Relaxed crystal structures

La2NiIrO6 (P21/c), relaxed in r2SCAN+U:
{"group": "P2_1/c", "cell": {"a": 5.578, "b": 5.685, "c": 9.59, "beta": 125.11}, "sites": [["La", "4e", 0.2354, 0.0514, 0.7487], ["Ni", "2a", 0, 0, 0], ["Ir", "2d", 0.5, 0, 0.5], ["O", "4e", 0.1549, 0.2058, 0.4519], ["O", "4e", 0.2569, 0.7122, 0.4553], ["O", "4e", 0.3409, 0.0176, 0.2531]]}

La2NiGaO6 (P21/c), relaxed in r2SCAN+U:
{"group": "P2_1/n", "cell": {"a": 5.511, "b": 5.514, "c": 7.68, "beta": 90.38}, "sites": [["La", "4e", 0.4947, 0.0238, 0.75], ["Ni", "2a", 0, 0, 0], ["Ga", "2d", 0, 0, 0.5], ["O", "4e", 0.7374, 0.2176, 0.4641], ["O", "4e", 0.7658, 0.7202, 0.4654], ["O", "4e", 0.0664, 0.0012, 0.2455]]}

La2MgNiO6 (C2/m), relaxed in r2SCAN+U:
{"group": "C2/m", "cell": {"a": 9.404, "b": 5.417, "c": 5.49, "beta": 125.39}, "sites": [["La", "4i", 0.2491, 0, 0.7461], ["Mg", "2a", 0, 0, 0], ["Ni", "2d", 0, 0.5, 0.5], ["O", "4i", 0.2603, 0, 0.2006], ["O", "8j", 0.032, 0.2585, 0.2935]]}

Nd2MgNiO6 (P21/c), relaxed in r2SCAN+U:
{"group": "P2_1/n", "cell": {"a": 5.413, "b": 5.406, "c": 7.632, "beta": 89.66}, "sites": [["Nd", "4e", 0.4921, 0.034, 0.7495], ["Ni", "2a", 0, 0, 0], ["Mg", "2d", 0, 0, 0.5], ["O", "4e", 0.7095, 0.2297, 0.461], ["O", "4e", 0.7678, 0.7116, 0.4617], ["O", "4e", 0.0711, 0.0109, 0.2394]]}

Y2MgNiO6 (P21/c), relaxed in r2SCAN+U:
{"group": "P2_1/n", "cell": {"a": 5.211, "b": 5.48, "c": 7.463, "beta": 90.21}, "sites": [["Y", "4e", 0.4833, 0.0666, 0.7491], ["Mg", "2a", 0, 0, 0], ["Ni", "2d", 0, 0, 0.5], ["O", "4e", 0.7079, 0.1898, 0.4516], ["O", "4e", 0.8151, 0.7119, 0.4469], ["O", "4e", 0.0979, 0.0312, 0.2606]]}

NiMnIn2O6 (P21/c), relaxed in r2SCAN+U:
{"group": "P2_1/n", "cell": {"a": 5.139, "b": 5.352, "c": 7.573, "beta": 89.79}, "sites": [["In", "4e", 0.4773, 0.0633, 0.7473], ["Ni", "2a", 0, 0, 0], ["Mn", "2d", 0, 0, 0.5], ["O", "4e", 0.7029, 0.1895, 0.4376], ["O", "4e", 0.8168, 0.7061, 0.4282], ["O", "4e", 0.126, 0.0577, 0.2621]]}

Lu2MgNiO6 (P21/c), relaxed in r2SCAN+U:
{"group": "P2_1/n", "cell": {"a": 5.129, "b": 5.459, "c": 7.392, "beta": 90.17}, "sites": [["Lu", "4e", 0.4798, 0.0726, 0.7489], ["Mg", "2a", 0, 0, 0], ["Ni", "2d", 0, 0, 0.5], ["O", "4e", 0.7029, 0.1861, 0.4466], ["O", "4e", 0.8205, 0.7082, 0.4406], ["O", "4e", 0.1111, 0.039, 0.2611]]}

Y2MgNiO6 (P21/m), relaxed in r2SCAN+U:
{"group": "P2_1/m", "cell": {"a": 5.533, "b": 7.397, "c": 5.248, "beta": 89.53}, "sites": [["Y", "2e", 0.9359, 0.25, 0.5046], ["Y", "2e", 0.4253, 0.25, 0.974], ["Mg", "2a", 0, 0, 0], ["Ni", "2d", 0.5, 0, 0.5], ["O", "4f", 0.6842, 0.0518, 0.7883], ["O", "4f", 0.2135, 0.0506, 0.6791], ["O", "2e", 0.0337, 0.25, 0.0961], ["O", "2e", 0.5347, 0.25, 0.3915]]}

Y2MgNiO6 (R-3), relaxed in r2SCAN+U:
{"group": "R-3", "cell": {"a": 5.397, "c": 12.59}, "sites": [["Y", "6c", 0, 0, 0.2573], ["Mg", "3a", 0, 0, 0], ["Ni", "3b", 0, 0, 0.5], ["O", "18f", 0.0209, 0.4244, 0.2501]]}
